Relaxed point defects in InCs3O6 (R32)

Each is one defect in a periodic cell, named by the atoms that it adds and removes. Nearby atoms may have rearranged, and its site needn't be the most stable one. Unless it was free, the lattice is the bulk crystal's, which may come from another functional.

O in place of one In atom (Cs15In4O31, charge +1), loosely relaxed in r2SCAN:
50
Lattice="0 -8.2421 -5.147 3.5689 2.0605 -10.294 10.7068 2.0605 5.147" pbc="T T T"
Cs 3.594 -2.047 -12.795
Cs 3.429 -6.11 -11.723
O 9.087 -3.811 -11.048
O 5.826 -2.589 -10.926
O 3.593 0.866 -10.734
In 7.11 -4.183 -10.327
O 12.768 -3.183 -10.142
O 5.763 -5.695 -9.713
O 9.101 -4.588 -9.692
O 6.534 -2.272 -9.571
O 13.38 -2.268 -9.327
Cs 3.693 -2.166 -8.839
Cs 10.272 -2.019 -8.791
Cs 3.597 -6.275 -7.799
Cs 7.055 0.029 -7.768
Cs 10.787 2.126 -6.47
Cs 7.173 -4.141 -6.411
O 2.292 -0.594 -5.991
O 6.362 2.236 -5.974
O 5.553 -1.784 -5.867
O 9.481 -0.464 -5.945
O 2.887 -4.018 -5.815
O 10.08 -3.868 -5.843
O 12.745 -1.556 -5.703
In 3.562 -2.095 -5.178
In 10.743 -1.976 -5.107
O 2.905 -0.162 -4.618
O 13.491 2.759 -4.603
O 6.475 -6.368 -4.455
O 9.449 -3.533 -4.453
O 5.534 -2.453 -4.453
O 10.025 -0.056 -4.538
O 2.296 -3.641 -4.417
O 12.688 -2.335 -4.349
Cs 7.127 -0.006 -3.959
Cs 3.606 -6.221 -3.9
Cs 7.185 -4.14 -2.566
Cs 10.642 2.026 -2.541
Cs 3.766 -2.288 -1.437
Cs 10.722 -2.184 -1.204
O 9.74 -5.335 -1.052
O 2.154 0.116 -0.747
O 5.885 1.516 -0.711
O 6.533 -1.958 -0.619
O 9.174 0.299 -0.64
In 7.173 -0.021 -0.007
O 1.553 -0.626 0.163
O 5.78 -1.492 0.67
O 9.13 -0.365 0.773
Cs 10.775 2.092 1.299

O in place of one In atom (Cs15In4O31, charge -1, atomic moments summing to 1.7 μB), loosely relaxed in r2SCAN:
50
Lattice="0 -8.2421 -5.147 3.5689 2.0605 -10.294 10.7068 2.0605 5.147" pbc="T T T"
Cs 3.592 -6.09 -11.94
O 8.967 -3.674 -10.959
O 5.646 -2.728 -10.877
In 7.018 -4.236 -10.28
O 5.783 -5.853 -9.689
O 9.007 -4.457 -9.602
O 6.266 -2.414 -9.477
Cs 10.85 -2.265 -8.998
Cs 3.392 -1.985 -9
Cs 3.528 -6.26 -7.878
Cs 7.188 -0.223 -7.697
Cs 10.392 2.063 -6.48
Cs 7.012 -4.272 -6.36
O 2.562 -0.605 -6.286
O 9.838 -3.734 -6.147
O 12.614 -1.675 -5.952
O 3.04 -3.957 -5.862
O 6.492 2.095 -5.904
O 13.228 2.054 -5.838
O 5.703 -1.718 -5.633
O 9.318 -0.503 -5.643
In 10.674 -2.077 -5.17
In 3.646 -2.018 -5.157
O 2.707 -0.15 -4.791
O 12.694 2.586 -4.713
O 9.462 -3.746 -4.625
O 12.689 -2.448 -4.595
O 2.379 -3.566 -4.498
O 6.24 -6.449 -4.415
O 0.352 -6.615 -4.343
O 10.053 -0.232 -4.291
O 5.526 -2.382 -4.231
Cs 3.258 -6.345 -3.974
Cs 7.18 -0.02 -3.686
Cs 7.249 -4.228 -2.607
Cs 10.708 2.162 -2.421
Cs 3.951 -2.654 -1.366
Cs 10.827 -1.689 -1.338
O 9.404 -4.194 -0.885
O 2.531 -0.146 -0.879
O 9.002 0.541 -0.708
O 5.709 1.376 -0.679
O 6.674 -2 -0.555
In 7.131 -0.028 0.086
O 2.482 -0.802 0.283
O 9.946 -3.777 0.387
O 9.161 -0.039 0.738
O 6.013 -1.687 0.83
Cs 10.734 2.096 2.449
Cs 10.726 -1.973 2.53
